Relaxed structures from a DFT study of the etch step (*Ge)3GeH + HF(g) + HF(g) → (*Ge)3GeF + HF(g) + H2(g) (HF replacing H, with a second HF as the proton's relay) on Ge(111), with one H on each top Ge atom

They can include metastable forms, forms that only their symmetry keeps from distorting, and reference structures, such as a clean host or a free molecule. Many lattices were held, and may come from another functional. Learned potentials proposed many of the starting structures, and made any amorphous part.

A slab (2 F, 54 Ge and 20 H atoms), relaxed in r2SCAN+rVV10 with the first 27 atoms held:
76
Lattice="11.9997 0 0 -5.9999 10.3921 0 0 0 25" pbc="T T F"
H 0 0 6
H 4 0 6
H 8 0 6
H -2 3.464 6
H 2 3.464 6
H 6 3.464 6
H -4 6.928 6
H 0 6.928 6
H 4 6.928 6
Ge 0 0 7.541
Ge 4 0 7.541
Ge 8 0 7.541
Ge -2 3.464 7.541
Ge 2 3.464 7.541
Ge 6 3.464 7.541
Ge -4 6.928 7.541
Ge 0 6.928 7.541
Ge 4 6.928 7.541
Ge 0 2.309 8.358
Ge 4 2.309 8.358
Ge 8 2.309 8.358
Ge -2 5.773 8.358
Ge 2 5.773 8.358
Ge 6 5.773 8.358
Ge -4 9.237 8.358
Ge 0 9.237 8.358
Ge 4 9.237 8.358
Ge 0.003 2.321 10.796
Ge 4.004 2.316 10.795
Ge 8.001 2.328 10.797
Ge -1.998 5.782 10.798
Ge 2.005 5.779 10.797
Ge 6.006 5.782 10.798
Ge -3.995 9.246 10.795
Ge 0.001 9.246 10.79
Ge 4.001 9.251 10.797
Ge 2.004 1.164 11.614
Ge 6.007 1.16 11.606
Ge 10.002 1.17 11.612
Ge 0.004 4.629 11.617
Ge 4.008 4.625 11.617
Ge 8.005 4.633 11.634
Ge -1.994 8.091 11.615
Ge 2.002 8.09 11.607
Ge 6.004 8.092 11.611
Ge 6.007 1.158 14.044
Ge 1.987 8.1 14.049
Ge 2.01 1.166 14.058
Ge 10.009 1.169 14.054
Ge 0.006 4.629 14.061
Ge 4.015 4.604 14.066
Ge 8.009 4.63 14.082
Ge -1.998 8.096 14.057
Ge 6.032 8.099 14.057
Ge 0.008 0.014 14.841
Ge 4.011 0.011 14.843
Ge 8.01 0.013 14.838
Ge 2.003 3.473 14.85
Ge 0 6.937 14.848
Ge 4.008 6.942 14.774
Ge -1.988 3.472 14.855
Ge 6.019 3.452 14.853
Ge -3.981 6.937 14.869
H 3.982 7.009 16.345
H 0.01 0.006 16.391
H 4.019 0.011 16.392
H 8.008 0.002 16.387
H 6.009 3.385 16.394
H -1.976 3.461 16.403
H 2.007 3.469 16.399
H 0.015 6.94 16.398
H -3.969 6.972 16.411
H 4.083 5.792 17.223
F 4.262 5.086 17.829
H 5.945 5.13 18.031
F 6.869 5.277 17.984

A slab (2 F, 54 Ge and 20 H atoms), relaxed in r2SCAN+rVV10 with the first 27 atoms held:
76
Lattice="11.9997 0 0 -5.9999 10.3921 0 0 0 25" pbc="T T F"
H 0 0 6
H 4 0 6
H 8 0 6
H -2 3.464 6
H 2 3.464 6
H 6 3.464 6
H -4 6.928 6
H 0 6.928 6
H 4 6.928 6
Ge 0 0 7.541
Ge 4 0 7.541
Ge 8 0 7.541
Ge -2 3.464 7.541
Ge 2 3.464 7.541
Ge 6 3.464 7.541
Ge -4 6.928 7.541
Ge 0 6.928 7.541
Ge 4 6.928 7.541
Ge 0 2.309 8.358
Ge 4 2.309 8.358
Ge 8 2.309 8.358
Ge -2 5.773 8.358
Ge 2 5.773 8.358
Ge 6 5.773 8.358
Ge -4 9.237 8.358
Ge 0 9.237 8.358
Ge 4 9.237 8.358
Ge -0.002 2.301 10.796
Ge 3.999 2.304 10.799
Ge 7.997 2.299 10.795
Ge -2 5.764 10.796
Ge 2 5.76 10.802
Ge 5.998 5.761 10.801
Ge -3.995 9.235 10.792
Ge -0.005 9.234 10.793
Ge 3.999 9.232 10.796
Ge 2 1.148 11.616
Ge 5.999 1.147 11.618
Ge 9.999 1.147 11.616
Ge 0 4.608 11.621
Ge 4 4.609 11.643
Ge 8.002 4.607 11.613
Ge -1.999 8.073 11.613
Ge 1.997 8.075 11.606
Ge 6.006 8.076 11.602
Ge 6.038 8.097 14.046
Ge 10.002 1.149 14.06
Ge 2.004 1.152 14.058
Ge 5.999 1.151 14.061
Ge 0.005 4.607 14.064
Ge 4.003 4.572 14.105
Ge 8.002 4.605 14.053
Ge -2.001 8.079 14.056
Ge 1.963 8.097 14.051
Ge 4.003 6.939 14.71
Ge 0.005 0.004 14.847
Ge -1.996 3.458 14.847
Ge -3.988 6.91 14.846
Ge -1.998 10.386 14.849
Ge 8.001 0.005 14.85
Ge 1.986 3.446 14.884
Ge 6.026 3.446 14.877
Ge -0.011 6.914 14.851
H 1.965 3.424 16.426
H 6.065 3.424 16.418
H 10.001 3.456 16.396
H -3.992 6.919 16.393
H -0.008 6.932 16.397
H -5.988 10.383 16.395
H -1.995 10.383 16.397
H 2.001 10.385 16.397
F 4.015 7.028 16.527
H 4.056 5.644 17.309
F 4.072 4.749 17.613
H 1.823 5.543 18.575
H 1.24 6.001 18.643

A slab (2 F, 54 Ge and 20 H atoms), relaxed in r2SCAN+rVV10 with the first 27 atoms held:
76
Lattice="11.9997 0 0 -5.9999 10.3921 0 0 0 25" pbc="T T F"
H 0 0 6
H 4 0 6
H 8 0 6
H -2 3.464 6
H 2 3.464 6
H 6 3.464 6
H -4 6.928 6
H 0 6.928 6
H 4 6.928 6
Ge 0 0 7.541
Ge 4 0 7.541
Ge 8 0 7.541
Ge -2 3.464 7.541
Ge 2 3.464 7.541
Ge 6 3.464 7.541
Ge -4 6.928 7.541
Ge 0 6.928 7.541
Ge 4 6.928 7.541
Ge 0 2.309 8.358
Ge 4 2.309 8.358
Ge 8 2.309 8.358
Ge -2 5.773 8.358
Ge 2 5.773 8.358
Ge 6 5.773 8.358
Ge -4 9.237 8.358
Ge 0 9.237 8.358
Ge 4 9.237 8.358
Ge 0.004 2.303 10.787
Ge 4.004 2.303 10.798
Ge 7.998 2.305 10.797
Ge -2 5.774 10.797
Ge 2 5.77 10.797
Ge 6.001 5.77 10.797
Ge -3.995 9.234 10.799
Ge -0.002 9.235 10.801
Ge 3.999 9.233 10.797
Ge 6.003 1.149 11.633
Ge 2.002 1.152 11.614
Ge 10.006 1.153 11.599
Ge 0 4.61 11.599
Ge 4.002 4.614 11.612
Ge 8.002 4.614 11.615
Ge -1.997 8.079 11.634
Ge 1.999 8.079 11.621
Ge 6.003 8.08 11.612
Ge 10.009 1.154 14.031
Ge 0.005 4.612 14.032
Ge 2.014 1.147 14.056
Ge 6.003 1.149 14.083
Ge 4.003 4.597 14.057
Ge 8.007 4.616 14.057
Ge -1.994 8.088 14.084
Ge 1.982 8.093 14.071
Ge 6.018 8.09 14.057
Ge 0.005 0.007 14.837
Ge 8.023 0.015 14.85
Ge -1.988 3.458 14.829
Ge 1.995 3.456 14.839
Ge 6.012 3.463 14.85
Ge -0.002 6.902 14.849
Ge 4.003 6.924 14.786
Ge 4.004 0.001 14.881
Ge -3.993 6.921 14.851
H 3.957 0.029 16.422
H 11.995 0.004 16.387
H 8.109 0.056 16.391
H -1.976 3.451 16.378
H 1.995 3.468 16.389
H 6.01 3.479 16.399
H 0.009 6.81 16.39
H 4.03 6.911 16.357
H 7.993 6.915 16.4
H 2.906 7.585 17.246
F 0.071 9.205 17.425
H 0.868 8.749 17.608
F 2.333 7.926 17.914

A slab (2 F, 54 Ge and 20 H atoms), relaxed in r2SCAN+rVV10 with the first 27 atoms held:
76
Lattice="11.9997 0 0 -5.9999 10.3921 0 0 0 25" pbc="T T F"
H 0 0 6
H 4 0 6
H 8 0 6
H -2 3.464 6
H 2 3.464 6
H 6 3.464 6
H -4 6.928 6
H 0 6.928 6
H 4 6.928 6
Ge 0 0 7.541
Ge 4 0 7.541
Ge 8 0 7.541
Ge -2 3.464 7.541
Ge 2 3.464 7.541
Ge 6 3.464 7.541
Ge -4 6.928 7.541
Ge 0 6.928 7.541
Ge 4 6.928 7.541
Ge 0 2.309 8.358
Ge 4 2.309 8.358
Ge 8 2.309 8.358
Ge -2 5.773 8.358
Ge 2 5.773 8.358
Ge 6 5.773 8.358
Ge -4 9.237 8.358
Ge 0 9.237 8.358
Ge 4 9.237 8.358
Ge 0.003 2.317 10.797
Ge 4.01 2.315 10.79
Ge 8.012 2.317 10.798
Ge -1.991 5.784 10.796
Ge 2.008 5.782 10.797
Ge 6.011 5.783 10.797
Ge -3.988 9.247 10.797
Ge 0.01 9.248 10.796
Ge 4.013 9.249 10.8
Ge 2.009 1.165 11.607
Ge 6.011 1.166 11.614
Ge 10.009 1.162 11.635
Ge 0.009 4.626 11.614
Ge 4.011 4.622 11.605
Ge 8.011 4.626 11.616
Ge -1.987 8.091 11.617
Ge 2.013 8.093 11.614
Ge 6.013 8.092 11.62
Ge 2.004 1.156 14.045
Ge 4.002 4.595 14.045
Ge 6.006 1.157 14.057
Ge 9.999 1.155 14.083
Ge -0.001 4.62 14.056
Ge 8.005 4.625 14.059
Ge -1.997 8.091 14.061
Ge 1.984 8.103 14.06
Ge 6.017 8.098 14.069
Ge 4.004 0.008 14.843
Ge 1.997 3.46 14.842
Ge 6.009 3.466 14.845
Ge -0.001 6.926 14.845
Ge 3.995 6.919 14.773
Ge 0.012 0.014 14.854
Ge 7.997 0.009 14.873
Ge -1.998 3.468 14.853
Ge -3.99 6.929 14.853
H 3.946 6.845 16.342
H 0.07 0.028 16.396
H 4 0.009 16.392
H -1.995 3.479 16.401
H 2.012 3.459 16.391
H 5.998 3.471 16.394
H -3.987 6.924 16.402
H 0.006 6.925 16.395
H 1.957 10.39 16.414
H 4.995 7.475 17.215
F 5.529 7.97 17.821
H 4.604 9.373 18.038
F 3.978 10.068 17.983

A slab (2 F, 54 Ge and 20 H atoms), relaxed in r2SCAN+rVV10 with the first 27 atoms held:
76
Lattice="11.9997 0 0 -5.9999 10.3921 0 0 0 25" pbc="T T F"
H 0 0 6
H 4 0 6
H 8 0 6
H -2 3.464 6
H 2 3.464 6
H 6 3.464 6
H -4 6.928 6
H 0 6.928 6
H 4 6.928 6
Ge 0 0 7.541
Ge 4 0 7.541
Ge 8 0 7.541
Ge -2 3.464 7.541
Ge 2 3.464 7.541
Ge 6 3.464 7.541
Ge -4 6.928 7.541
Ge 0 6.928 7.541
Ge 4 6.928 7.541
Ge 0 2.309 8.358
Ge 4 2.309 8.358
Ge 8 2.309 8.358
Ge -2 5.773 8.358
Ge 2 5.773 8.358
Ge 6 5.773 8.358
Ge -4 9.237 8.358
Ge 0 9.237 8.358
Ge 4 9.237 8.358
Ge 0.007 2.306 10.795
Ge 4.007 2.305 10.792
Ge 8.004 2.307 10.793
Ge -1.994 5.77 10.796
Ge 2.005 5.772 10.796
Ge 6.008 5.774 10.8
Ge -3.993 9.234 10.799
Ge 0.002 9.237 10.796
Ge 4.011 9.234 10.8
Ge 2.009 1.152 11.611
Ge 6.007 1.152 11.616
Ge 10.004 1.153 11.609
Ge 0.007 4.615 11.613
Ge 4.008 4.614 11.607
Ge 8.007 4.614 11.615
Ge -1.993 8.077 11.619
Ge 2.006 8.083 11.609
Ge 6.01 8.079 11.635
Ge 10.005 1.157 14.049
Ge 4.005 4.593 14.048
Ge 2.005 1.154 14.051
Ge 6 1.152 14.059
Ge 0.003 4.62 14.057
Ge 8.007 4.624 14.056
Ge -2 8.085 14.062
Ge 1.99 8.094 14.053
Ge 6.028 8.094 14.089
Ge 4.001 0 14.848
Ge 8.008 0.008 14.844
Ge -1.996 3.462 14.84
Ge 2 3.46 14.842
Ge 6.014 3.461 14.843
Ge 0.002 6.927 14.844
Ge 4.002 6.917 14.776
Ge 0.005 0.019 14.852
Ge -3.98 6.917 14.875
H 3.96 6.832 16.347
H 3.999 0.004 16.396
H 8.008 0.002 16.393
H 0.013 0.079 16.394
H -1.996 3.46 16.389
H 2.012 3.463 16.391
H 6.002 3.47 16.393
H -3.967 6.898 16.418
H 0.012 6.932 16.394
H 4.096 8.042 17.212
F 4.28 8.768 17.793
F 6.884 8.602 18.087
H 5.956 8.728 18.071

A slab (2 F, 54 Ge and 20 H atoms), relaxed in r2SCAN+rVV10 with the first 27 atoms held:
76
Lattice="11.9997 0 0 -5.9999 10.3921 0 0 0 25" pbc="T T F"
H 0 0 6
H 4 0 6
H 8 0 6
H -2 3.464 6
H 2 3.464 6
H 6 3.464 6
H -4 6.928 6
H 0 6.928 6
H 4 6.928 6
Ge 0 0 7.541
Ge 4 0 7.541
Ge 8 0 7.541
Ge -2 3.464 7.541
Ge 2 3.464 7.541
Ge 6 3.464 7.541
Ge -4 6.928 7.541
Ge 0 6.928 7.541
Ge 4 6.928 7.541
Ge 0 2.309 8.358
Ge 4 2.309 8.358
Ge 8 2.309 8.358
Ge -2 5.773 8.358
Ge 2 5.773 8.358
Ge 6 5.773 8.358
Ge -4 9.237 8.358
Ge 0 9.237 8.358
Ge 4 9.237 8.358
Ge 0.01 2.312 10.796
Ge 4.013 2.307 10.795
Ge 8.011 2.317 10.8
Ge -1.998 5.774 10.8
Ge 2.007 5.773 10.795
Ge 6.015 5.776 10.799
Ge -3.983 9.244 10.795
Ge 0.012 9.237 10.794
Ge 4.011 9.245 10.795
Ge 2.011 1.159 11.617
Ge 6.016 1.152 11.612
Ge 10.01 1.159 11.618
Ge 0.007 4.621 11.612
Ge 4.011 4.619 11.603
Ge 8.009 4.62 11.648
Ge -1.986 8.085 11.616
Ge 2.015 8.083 11.611
Ge 6.014 8.089 11.603
Ge 4.002 4.593 14.043
Ge 6.021 8.092 14.043
Ge 6.002 1.147 14.052
Ge 2.003 1.155 14.061
Ge 10.004 1.164 14.061
Ge -0.006 4.617 14.054
Ge 8.004 4.614 14.104
Ge -1.998 8.086 14.056
Ge 1.991 8.092 14.058
Ge 0 0.002 14.844
Ge 4.003 -0.001 14.846
Ge 8.008 0.006 14.85
Ge 5.995 3.447 14.849
Ge 1.994 3.465 14.843
Ge -0.001 6.924 14.842
Ge 4.009 6.919 14.773
Ge -1.99 3.462 14.877
Ge -3.992 6.935 14.851
H 3.992 6.925 16.344
H -1.945 3.438 16.419
H 5.924 3.407 16.392
H 2.01 3.47 16.392
H 0.007 6.927 16.391
H -3.994 7.013 16.394
H -1.991 10.389 16.395
H 2.005 10.39 16.399
H 6.005 10.377 16.394
H 5.094 6.287 17.251
F 7.935 4.64 17.593
H 7.134 5.108 17.717
F 5.668 5.966 17.928
